Computed properties of WRu2Pt (Cmcm)

WRu2Pt was built from WRu2Ir (Cmcm; itself a constructed crystal) by replacing Ir by Pt.

The geometry is from r2SCAN (our DFT code, 500 eV cutoff) under symmetry constraints. Single-point runs followed with RPA@r2SCAN (VASP). Values from the hybrid HSE06 (our DFT code) and PBEsol (our DFT code) follow a separate relaxation.

Computing times, on virtual CPUs of a shared AMD EPYC server
Method | k-points | One run
r2SCAN (our DFT code) | 8×8×8 | 70 s on 1 CPU
PBEsol (our DFT code) | 8×8×8 | 49 s on 1 CPU
r2SCAN+SOC (our DFT code) | 8×8×8 | 2.7 min on 2 CPUs
HSE06 (our DFT code) | 7×7×7 | 1.7 min on 8 CPUs
RPA@r2SCAN (VASP) | n/a | not given
PBEsol+DMFT (w2dynamics) | 8×8×8 | not given
One run is the wall time to compute the 8-atom cell from scratch, at fixed geometry with those k-points, plus any analysis of its bands, orbitals and charges, which differs between methods. The RPA's time for a cell covers about twenty starts of its program, on the primitive cell and several k-meshes, which count as one run. DMFT's k-points and times are for primitive cells, which can have fewer atoms, and one run covers its bands and all the iterations of its loop.

The RPA's numerical error is about 5 meV per atom in a crystal with a clear gap and 15 in one without, or at times three times that, so it doesn't resolve smaller differences. HSE06 tends to make a metal's bands too wide and its moments too large, so a GGA is often nearer to measurement. The density of states is a broadened average over interpolated bands, and can be 20% or more from the value at the Fermi level itself.

{"space_group": "Cmcm (No. 63)", "abc_angstrom": [5.541, 9.447, 4.383], "angles": [90, 90, 90], "sites": [["Ru", "8g", 0.2503, 0.0809, 0.25], ["W", "4c", 0, 0.1582, 0.75], ["Pt", "4c", 0, 0.3325, 0.25]]}

At 0 K, PBEsol finds no imaginary vibration at the zone centre.

Formation energy (eV/atom): r2SCAN gives −0.248, HSE06 gives −0.315, PBEsol gives −0.253, RPA@r2SCAN gives −0.260
Volume per atom (Å³): r2SCAN gives 14.34, HSE06 gives 14.14, PBEsol gives 14.15
Bulk modulus (GPa): r2SCAN gives 329, PBEsol gives 339
Density of states within 0.4 eV of E_F (states/eV per atom): r2SCAN gives 0.50, HSE06 gives 0.32, PBEsol gives 0.54
Shear modulus (GPa): r2SCAN gives 188, PBEsol gives 195
Debye temperature from elasticity (K): r2SCAN gives 455, PBEsol gives 463

It has no band gap in r2SCAN, and the states at the Fermi level are mainly Ru d. It has none in HSE06 either. Dynamical mean-field theory (PBEsol+DMFT in w2dynamics; U = 4.7 eV and J = 0.62 eV on Ru d) describes the paramagnet at 600 K. Such results depend on U and J. The paramagnet is a Fermi liquid. It has a mass enhancement of 1.1 and no large unscreened d moment.